Crystal record: NbV2MoB4 (Amm2)

This crystal was modelled from NbW2MoB4 (Amm2; itself a constructed crystal) by replacing W by V.

The geometry is from r2SCAN (500 eV cutoff) under symmetry constraints. Values from the hybrid HSE06 follow a separate relaxation.

Computing times, on virtual CPUs of a shared AMD EPYC server
Method | k-points | One run
r2SCAN | 6×12×12 | 1.9 min on 1 CPU
r2SCAN+D3(BJ) | 6×12×12 | 73 s on 1 CPU
HSE06 | 5×10×10 | 91 s on 4 CPUs
One run is the wall time to compute the 8-atom cell from scratch, at fixed geometry with those k-points, plus any analysis of its bands, orbitals and charges, which differs between methods.

The resistivity is only the part that phonons cause in a perfect, ordered crystal, by the Boltzmann equation with harmonic phonons and no thermal expansion. In tests, half of 74 compounds measured 1.1 to 2 times r2SCAN's value, or 1.2 to 2.1 times PBEsol's, in part from their defects. A quarter measured more, carbides often several times as much, and a few about a third less than was computed. The mean over directions is the inverse of the mean conductivity, and is near a polycrystal's value. HSE06 tends to make a metal's bands too wide and its moments too large, so a GGA is often nearer to measurement.

The crystal is orthorhombic (Amm2). Its primitive cell in JSON:
{"lattice_angstrom": [[6.0923, 0.0, 0.0], [0.0, 1.5701, 4.1597], [0.0, -1.5701, 4.1597]], "species": ["B", "B", "B", "B", "Nb", "Mo", "V", "V"], "fractional": [[0.0, 0.7089, 0.7089], [0.5, 0.7111, 0.7111], [0.2527, 0.5896, 0.5896], [0.7473, 0.5896, 0.5896], [0.0, 0.9958, 0.9958], [0.5, 0.9982, 0.9982], [0.2527, 0.2895, 0.2895], [0.7473, 0.2895, 0.2895]]}

Method | Formation energy (eV/atom) | Volume per atom (Å³) | Resistivity from phonons at 300 K (mean over directions), in μΩ cm
r2SCAN | −0.782 | 9.95 | 13.0
HSE06 | −0.849 | 9.79 | n/a

It has no band gap in r2SCAN, and the states at the Fermi level are mainly V d and Mo d. It has none in HSE06 either.

At 0 K, r2SCAN finds no imaginary vibration in a supercell of 256 atoms.